Relaxed surfaces of La4AcNi2Pd2In (P2/m)

Miller indices refer to the conventional cell with roughly a = 8.0 Å, b = 4.0 Å, c = 8.0 Å, beta = 90.8°. A slab's termination, or an adsorbate's site, needn't be the most stable one. Unless it was free, the lattice is the bulk crystal's, which may come from another functional.

A (11-1) slab (4 Ac, 4 In, 16 La, 8 Ni and 8 Pd atoms), relaxed in r2SCAN:
40
Lattice="8.9697 0 0 -1.8796 8.7624 0 0 0 28.916" pbc="T T F"
La 2.128 8.65 8.767
Pd 1.741 1.922 8.858
Ac 4.492 3.812 9.016
La 0.751 4.896 9.357
In -0.952 7.892 9.612
La 7.707 1.872 9.946
Ni 2.898 5.964 10.004
Pd 7.031 5.077 10.257
Ni 5.207 1.169 10.905
La 4.95 7.263 10.89
Ni 1.549 7.714 11.08
La 2.208 1.579 11.675
Pd -0.142 3.665 12.131
La -0.855 6.814 12.738
La 5.934 3.538 12.822
Ac 2.501 5.132 12.816
In 8.047 0.808 13.098
La 4.767 0.071 13.744
Pd 5.159 6.633 13.787
Ni 1.795 0.403 14.465
Ni 3.633 2.463 14.451
Pd 7.359 4.996 15.129
La 0.661 2.796 15.172
In 6.35 2.059 15.818
Ac 1.047 6.497 16.1
La 6.583 8.091 16.094
La 4.402 4.815 16.178
Pd 3.69 7.964 16.785
La 3.22 1.287 17.241
Ni 1.999 3.915 17.836
Ni 0.221 1.697 18.011
La 7.567 4.366 18.026
Pd 5.486 6.552 18.659
Ni 0.65 5.665 18.912
La 6.69 0.994 18.97
In 4.5 3.736 19.304
La 2.797 6.733 19.559
Ac -0.944 7.817 19.9
Pd 3.687 0.944 20.058
La 1.42 2.979 20.149

A (11-1) slab (6 Ac, 6 In, 24 La, 12 Ni and 12 Pd atoms), relaxed in r2SCAN:
60
Lattice="8.9697 0 0 -1.8796 8.7624 0 0 0 35.4569" pbc="T T F"
La 2.125 8.705 8.755
Pd 1.755 1.964 8.891
Ac 4.494 3.837 9.031
La 0.743 4.946 9.315
In -0.949 7.938 9.628
La 7.701 1.896 9.901
Ni 2.896 6.029 9.914
Pd 7.032 5.079 10.272
La 4.954 7.289 10.831
Ni 5.24 1.163 10.928
Ni 1.561 7.713 11.067
La 2.251 1.554 11.706
Pd -0.092 3.626 12.051
La -0.814 6.743 12.713
Ac 2.607 5.091 12.756
La 5.999 3.498 12.895
In 8.115 0.775 13
Pd 5.22 6.598 13.713
La 4.833 0.064 13.813
Ni 1.817 0.433 14.458
Ni 3.594 2.448 14.482
La 0.534 2.892 15.125
Pd 7.215 5.04 15.252
In 6.322 2.13 16.02
Ac 0.906 6.56 16.042
La 6.436 8.144 16.016
La 4.329 4.868 16.259
Pd 3.562 7.989 16.832
La 3.159 1.415 17.165
Ni 0.073 1.809 17.746
Ni 1.812 3.924 17.711
La 7.696 4.318 18.292
Pd 5.413 6.506 18.625
La 6.526 0.864 19.198
In 4.533 3.602 19.437
La 2.539 6.351 19.44
Ac -0.9 7.935 19.415
Pd 3.64 0.692 20.205
La 1.351 2.841 20.332
Ni 7.261 3.284 20.975
Ni 0.068 5.299 20.999
La 6.022 5.668 21.644
Pd 3.756 7.897 21.744
In 2.74 4.957 22.457
La 4.856 2.235 22.561
Ac 8.248 0.642 22.701
La 0.82 7.751 22.744
Pd 1.977 2.107 23.405
La -0.366 4.179 23.751
Ni 7.414 6.781 24.39
Ni 5.615 4.569 24.529
La 4.021 7.206 24.626
Pd 3.823 0.653 25.185
Ni 6.079 8.466 25.543
La 3.154 3.837 25.555
In 0.954 6.557 25.828
La 1.142 0.787 26.142
Ac 6.361 1.895 26.426
Pd 0.13 3.769 26.566
La 6.85 5.79 26.702

A (210) slab (4 Ac, 4 In, 16 La, 8 Ni and 8 Pd atoms), relaxed in r2SCAN with the first 20 atoms held:
40
Lattice="8.0266 0 0 0.1212 11.3181 0 0 0 25.7519" pbc="T T F"
Pd 5.06 2.141 10.729
Ni 7.163 7.76 10.77
La 5.673 10.471 10.887
La 6.989 4.626 11.071
In 8.027 1.404 11.461
Ac 4.074 7.063 11.461
La 1.159 9.499 11.851
La 2.475 3.654 12.036
Pd 2.966 0.666 12.193
Ni 0.985 6.366 12.153
Pd 5.06 4.948 13.559
Ni 7.163 10.567 13.599
La 5.552 1.961 13.716
La 6.989 7.433 13.901
In 8.027 4.211 14.291
Ac 4.074 9.87 14.291
La 1.037 0.988 14.68
La 2.475 6.461 14.865
Pd 2.966 3.473 15.022
Ni 0.985 9.173 14.982
La 5.308 8.247 7.941
Pd 5.509 11.186 8.146
La 7.199 2.108 8.352
Ac 3.9 4.137 8.513
In 8.112 10.036 8.636
Ni 5.946 6.166 9.132
La 0.934 6.777 9.101
La 2.579 0.774 9.259
Pd 2.931 9.157 9.389
Ni 1.184 3.386 9.512
Ni 6.842 2.228 16.24
Pd 5.216 7.775 16.363
La 5.448 4.841 16.493
Ni 2.202 10.767 16.62
La 7.214 10.155 16.651
In 8.063 6.896 17.116
Ac 4.126 1.477 17.239
La 0.828 3.506 17.4
Pd 2.639 5.747 17.605
La 2.84 8.686 17.811

A (10-3) slab (5 Ac, 5 In, 20 La, 10 Ni and 10 Pd atoms), relaxed in r2SCAN:
50
Lattice="3.9858 0 0 0 25.2924 0 0 0 27.3825" pbc="T T F"
La 0 22.379 8.325
Ac 1.993 12.739 8.508
La 0 18.161 8.458
In 1.993 25.207 8.613
Ni 1.993 5.052 8.686
La 0 2.763 8.799
La 0 7.218 8.825
Pd 1.993 9.63 8.834
Pd 1.993 15.924 8.832
Ni 1.993 20.202 9.369
Ni 1.993 22.688 10.216
Pd 1.993 1.875 10.932
La 0 10.457 10.925
La 0 14.959 10.914
In 1.993 17.766 11.115
Pd 1.993 8.084 11.228
La 0 24.909 11.292
Ac 1.993 5.017 11.405
La 0 20.473 11.39
Ni 1.993 12.733 11.608
Ni 1.993 15.094 12.959
Pd 1.993 0.515 13.644
La 0 2.754 13.555
La 0 7.325 13.566
In 1.993 10.052 13.691
Pd 1.993 19.59 13.739
Ac 1.993 22.698 13.691
La 0 12.779 13.817
La 0 17.35 13.828
Ni 1.993 5.011 14.424
Ni 1.993 7.372 15.774
Ac 1.993 15.087 15.978
La 0 24.923 15.992
La 0 20.487 16.091
Pd 1.993 12.02 16.155
In 1.993 2.338 16.268
La 0 5.145 16.468
La 0 9.647 16.458
Pd 1.993 18.229 16.45
Ni 1.993 22.708 17.167
Ni 1.993 25.194 18.013
Pd 1.993 10.474 18.548
Pd 1.993 4.18 18.551
La 0 12.886 18.558
La 0 17.341 18.584
Ni 1.993 15.053 18.696
In 1.993 20.19 18.769
La 0 1.944 18.924
Ac 1.993 7.365 18.874
La 0 23.017 19.057

A (301) slab (5 Ac, 5 In, 20 La, 10 Ni and 10 Pd atoms), relaxed in r2SCAN:
50
Lattice="3.9858 0 0 0 25.4998 0 0 0 27.1328" pbc="T T F"
Pd 1.993 2.552 8.169
Ac 1.993 10.186 8.322
La 0 19.91 8.328
La 0 15.354 8.425
La 0 4.964 8.612
In 1.993 22.797 8.59
La 0 0.098 8.759
Ni 1.993 6.988 8.982
Ni 1.993 13.402 8.98
Pd 1.993 17.608 9.205
Pd 1.993 20.328 10.39
Ni 1.993 24.807 10.746
La 0 7.909 10.81
La 0 12.426 10.758
Ac 1.993 2.576 11.015
Ni 1.993 5.619 10.964
In 1.993 15.196 11.114
La 0 22.738 11.296
Pd 1.993 10.11 11.541
La 0 17.89 11.5
Pd 1.993 12.724 13.02
La 0 0.235 13.221
La 0 4.918 13.164
Ni 1.993 23.635 13.432
In 1.993 7.618 13.566
Ac 1.993 20.368 13.566
Ni 1.993 17.1 13.701
La 0 15.001 13.912
La 0 10.317 13.969
Pd 1.993 2.511 14.113
Pd 1.993 5.125 15.592
La 0 22.845 15.633
La 0 17.997 15.836
In 1.993 0.039 16.019
Ac 1.993 12.66 16.118
Ni 1.993 9.617 16.169
La 0 7.327 16.322
La 0 2.809 16.375
Ni 1.993 15.929 16.387
Pd 1.993 20.407 16.743
Pd 1.993 23.128 17.928
Ni 1.993 1.833 18.153
Ni 1.993 8.247 18.151
La 0 15.138 18.374
La 0 10.271 18.521
In 1.993 17.939 18.542
La 0 25.381 18.707
Ac 1.993 5.049 18.811
La 0 20.826 18.804
Pd 1.993 12.684 18.964

A (100) slab (2 Ac, 2 In, 8 La, 4 Ni and 4 Pd atoms), relaxed in r2SCAN with the first 7 atoms held:
20
Lattice="3.9858 0 0 0 8.0266 0 0 0 30.8871" pbc="T T F"
Pd 1.993 5.06 12.956
La 0 2.475 13.11
La 0 6.989 14.479
Ni 1.993 0.985 14.953
Ac 1.993 4.074 15.935
Ni 1.993 7.163 16.917
La 0 1.159 17.39
Ac 1.993 4.514 7.878
La 0 1.007 9.343
Ni 1.993 6.992 9.412
Pd 1.993 2.931 10.597
La 0 5.521 10.806
In 1.993 0.052 11.939
La 0 5.579 18.724
Pd 1.993 3.034 18.992
In 1.993 0.077 19.848
Pd 1.993 5.185 20.961
La 0 2.644 21.356
Ni 1.993 0.824 22.33
La 0 6.967 22.391

A (001) slab (4 Ac, 4 In, 16 La, 8 Ni and 8 Pd atoms), relaxed in r2SCAN:
40
Lattice="3.9858 0 0 0 16.0709 0 0 0 31.8513" pbc="T T F"
Ac 1.993 12.558 8.029
Pd 1.993 7.19 9.123
Pd 1.993 15.232 9.324
La 0 9.342 9.41
La 0 1.39 9.607
La 0 5.418 10.587
Ni 1.993 11.181 10.639
La 0 13.625 11.011
Ni 1.993 2.934 11.087
In 1.993 7.93 11.835
In 1.993 0.2 12.033
Ni 1.993 5.043 12.696
La 0 10.543 12.866
Ni 1.993 12.917 12.949
La 0 2.694 13.116
La 0 6.801 14.302
La 0 14.846 14.417
Pd 1.993 8.984 14.847
Pd 1.993 1.038 14.943
Ac 1.993 11.907 15.807
Ac 1.993 4.043 16.045
Pd 1.993 14.912 16.908
Pd 1.993 6.966 17.004
La 0 1.104 17.434
La 0 9.149 17.549
La 0 13.256 18.735
Ni 1.993 3.033 18.902
La 0 5.407 18.985
Ni 1.993 10.907 19.155
In 1.993 15.75 19.819
In 1.993 8.02 20.016
La 0 2.325 20.84
Ni 1.993 13.016 20.765
Ni 1.993 4.769 21.212
La 0 10.532 21.264
La 0 14.56 22.245
La 0 6.608 22.441
Pd 1.993 0.718 22.527
Pd 1.993 8.76 22.728
Ac 1.993 3.392 23.823

A (212) slab (5 Ac, 5 In, 20 La, 10 Ni and 10 Pd atoms), relaxed in r2SCAN with the first 16 atoms held:
50
Lattice="11.3188 0 0 5.5283 9.8697 0 0 0 27.1378" pbc="T T F"
La 9.208 9.015 11.826
La 7.422 3.125 12.335
Ni 10.557 2.837 12.502
Ni 6.376 0.457 12.601
La 9.511 0.169 12.768
La 13.253 4.149 13.277
In 1.404 0.823 13.702
Pd 4.916 4.487 13.706
Ac 9.827 5.758 13.702
Pd 14.738 7.029 13.698
La 6.401 7.368 14.127
La 4.615 1.478 14.636
Ni 7.75 1.19 14.803
Ni 9.097 8.68 14.902
La 12.232 8.391 15.069
La 10.446 2.502 15.578
La 3.574 3.862 8.334
Ac 14.851 8.028 8.343
Ni 5.458 5.853 8.35
La 7.517 7.572 8.769
In 7.179 4.075 9.133
Ni 12.89 6.281 9.177
Pd 3.549 0.539 9.285
Pd 10.778 7.931 9.264
La 6.429 0.8 9.621
La 10.351 4.853 9.966
Ni 9.109 2.462 10.436
Ni 13.489 4.364 10.431
La 0.911 1.566 10.456
La 4.78 5.865 11.063
In 4.112 2.513 11.349
Pd 7.861 6.183 11.294
Pd 6.128 8.648 11.281
Ac 12.673 7.527 11.556
In 15.434 8.998 15.912
Ac 6.882 4.216 16.199
Pd 11.71 5.39 16.277
Pd 2.218 2.892 16.365
La 3.424 5.654 16.372
La 7.302 9.833 16.804
Ni 6.046 7.179 16.976
Ni 10.559 9.419 17.117
La 9.383 6.962 17.516
La 7.781 0.871 17.738
Pd 9.363 3.823 17.872
Pd 10.664 1.068 18.168
In 12.617 7.506 18.285
Ac 4.265 1.9 18.507
La 12.018 3.929 18.712
La 4.781 8.093 18.948

A (112) slab (8 Ac, 8 In, 32 La, 16 Ni and 16 Pd atoms), relaxed in r2SCAN with the first 38 atoms held:
80
Lattice="11.3125 0 0 -5.4454 17.0929 0 0 0 26.4346" pbc="T T F"
Ni 2.103 2.608 11.506
Pd 3.595 6.836 11.549
Ni -0.62 11.154 11.506
Pd 0.872 15.383 11.549
La 10.576 2.159 11.657
La 7.854 10.706 11.657
La 4.565 0.752 11.792
La 1.842 9.298 11.792
In -1.318 8.064 11.888
In -4.041 16.611 11.888
La 6.834 6.831 11.984
La 4.111 15.377 11.984
La 0.822 5.423 12.119
La -1.901 13.969 12.119
Pd 7.803 0.746 12.227
Pd 5.081 9.293 12.227
Ni 9.295 4.974 12.27
Ni 6.573 13.521 12.27
Ac 4.295 4.273 13.217
Ac 1.572 12.82 13.217
Ni -0.706 3.572 14.164
Pd 0.786 7.8 14.207
Ni -3.428 12.119 14.164
Pd -1.936 16.347 14.207
La 7.768 3.123 14.315
La 5.045 11.67 14.315
In 9.908 0.482 14.547
La 1.756 1.716 14.45
In 7.185 9.029 14.547
La -0.967 10.262 14.45
La 4.025 7.795 14.643
La 1.302 16.341 14.643
La -1.987 6.387 14.778
La -4.709 14.934 14.778
Pd 4.995 1.71 14.886
Ni 6.487 5.938 14.929
Pd 2.272 10.257 14.886
Ni 3.764 14.485 14.929
Ac 10.236 2.287 7.85
La 2.165 1.208 9.131
In 1.394 7.44 9.139
La -0.951 9.882 9.067
La 3.403 4.819 9.239
Pd 6.357 6.11 9.196
La 4.657 8.418 9.24
Pd 3.719 14.589 9.226
In -1.245 15.481 9.21
La 1.938 16.911 9.298
La -1.611 5.899 9.396
Ni 1.983 10.251 9.448
La 0.941 13.081 9.426
La -4.344 14.418 9.38
Pd 5.252 16.971 9.524
Ni 0.611 3.764 9.611
Pd 8.004 8.347 9.743
Ni -1.695 12.718 9.824
Ni 4.31 2.711 10.284
Ac 7.126 3.41 10.439
Ac 4.403 11.874 10.502
Ac 1.464 5.219 15.933
Ac -1.259 13.683 15.995
Ni 1.557 14.382 16.151
Ni 7.562 4.375 16.611
Pd -2.137 8.746 16.692
Ni 5.257 13.329 16.824
Pd 0.615 0.121 16.911
La 4.926 4.012 17.009
Ni 3.884 6.842 16.987
La 7.478 11.194 17.039
La 3.93 0.182 17.136
La 10.211 2.674 17.054
In 7.112 1.612 17.225
Pd 2.148 2.504 17.208
La 1.21 8.675 17.194
Pd -0.49 10.983 17.239
La 2.464 12.274 17.196
In 4.473 9.653 17.295
La 3.703 15.885 17.303
La 6.818 7.211 17.368
Ac -4.369 14.806 18.585

A (100) slab (4 Ac, 4 In, 16 La, 8 Ni and 8 Pd atoms), relaxed in r2SCAN:
40
Lattice="3.9858 0 0 0 16.0532 0 0 0 31.8691" pbc="T T F"
Ac 1.993 4.692 7.929
La 0 1.09 9.386
Ni 1.993 15.217 9.447
Ni 1.993 7.085 9.535
La 0 9.064 9.485
La 0 13.439 10.468
Pd 1.993 3.018 10.607
La 0 5.55 10.917
Pd 1.993 10.879 10.896
In 1.993 15.982 11.935
In 1.993 8.093 12.09
Pd 1.993 13.099 12.829
La 0 2.446 13.044
Pd 1.993 4.955 13.075
La 0 10.571 13.162
La 0 15.02 14.451
La 0 6.912 14.598
Ni 1.993 0.93 14.889
Ni 1.993 8.997 14.903
Ac 1.993 12.25 15.909
Ac 1.993 3.924 15.96
Ni 1.993 7.178 16.966
Ni 1.993 15.244 16.98
La 0 9.262 17.271
La 0 1.154 17.418
La 0 5.603 18.707
Pd 1.993 11.22 18.795
La 0 13.729 18.825
Pd 1.993 3.076 19.04
In 1.993 8.081 19.779
In 1.993 0.192 19.934
Pd 1.993 5.295 20.973
La 0 10.624 20.952
Pd 1.993 13.156 21.262
La 0 2.736 21.401
Ni 1.993 9.089 22.335
Ni 1.993 0.957 22.422
La 0 7.11 22.384
La 0 15.084 22.483
Ac 1.993 11.482 23.94

A (001) slab (2 Ac, 2 In, 8 La, 4 Ni and 4 Pd atoms), relaxed in r2SCAN with the first 7 atoms held:
20
Lattice="3.9858 0 0 0 8.0355 0 0 0 30.8202" pbc="T T F"
Ni 1.993 4.986 12.852
La 0 2.546 12.989
La 0 6.806 14.37
Pd 1.993 0.994 14.895
Ac 1.993 3.957 15.926
Pd 1.993 6.92 16.957
La 0 1.109 17.482
Ac 1.993 4.278 7.98
Pd 1.993 6.989 9.214
La 0 1.189 9.444
Ni 1.993 2.972 10.665
La 0 5.473 10.906
In 1.993 0.026 11.945
La 0 5.279 18.793
Ni 1.993 2.843 19.12
In 1.993 7.831 19.902
Ni 1.993 4.872 20.742
La 0 2.347 21.179
La 0 6.405 22.238
Pd 1.993 0.49 22.626

A (012) slab (4 Ac, 4 In, 16 La, 8 Ni and 8 Pd atoms), relaxed in r2SCAN with the first 20 atoms held:
40
Lattice="8.0355 0 0 -0.1211 11.3118 0 0 0 25.737" pbc="T T F"
Pd 0.994 6.329 10.728
Ni 3.05 0.738 10.793
La 2.546 3.572 10.799
La 1.109 9.569 11.137
In 0 1.404 11.455
Ac 3.957 7.06 11.455
La 6.806 4.552 11.772
Ni 4.986 2.071 12.116
La 5.368 10.548 12.11
Pd 6.92 7.792 12.181
La 2.546 0.763 13.627
Pd 0.994 3.52 13.556
Ni 2.929 9.241 13.621
La 1.109 6.76 13.965
Ac 3.957 4.251 14.282
In 7.914 9.907 14.282
La 6.806 1.743 14.6
La 5.368 7.74 14.938
Ni 4.865 10.574 14.944
Pd 6.92 4.983 15.009
La 2.631 6.109 8.037
Ni 2.812 3.479 8.289
La 1.25 0.941 8.414
Pd 1.23 8.987 8.353
Ac 4.085 9.925 8.49
In 0.087 4.088 8.632
La 6.832 7.199 9.029
La 5.433 2.051 9.311
Ni 4.786 4.974 9.419
Pd 6.903 10.526 9.367
Ni 3.128 6.338 16.318
Pd 1.012 0.786 16.37
La 2.481 9.261 16.426
La 1.083 4.113 16.708
In 7.828 7.224 17.105
Ac 3.83 1.387 17.247
La 6.664 10.37 17.323
Pd 6.684 2.325 17.384
Ni 5.103 7.833 17.448
La 5.284 5.203 17.7

A (101) slab (3 Ac, 3 In, 12 La, 6 Ni and 6 Pd atoms), relaxed in r2SCAN with the first 12 atoms held:
30
Lattice="3.9858 0 0 0 11.4429 0 0 0 32.1262" pbc="T T F"
Ni 1.993 8.611 12.955
La 0 2.6 13.536
In 1.993 0 14.424
Ac 1.993 5.721 14.424
La 0 8.843 15.313
Ni 1.993 2.832 15.894
La 0 1.06 16.977
Pd 1.993 7.11 17.238
Pd 1.993 10.06 17.247
La 0 4.667 17.507
Ni 1.993 2.895 18.59
La 0 8.327 19.172
La 0 8.105 8.025
Ac 1.993 11.317 8.71
In 1.993 5.729 8.973
La 0 3.148 9.8
Ni 1.993 8.6 9.952
Pd 1.993 1.409 11.433
La 0 6.908 11.449
Pd 1.993 4.347 11.601
La 0 10.444 11.819
In 1.993 5.8 20.109
Ac 1.993 11.376 20.272
La 0 3.208 20.986
Ni 1.993 8.334 21.193
Pd 1.993 4.589 22.677
La 0 6.993 22.685
Pd 1.993 1.757 22.799
Ni 1.993 9.716 22.943
La 0 11.225 23.754
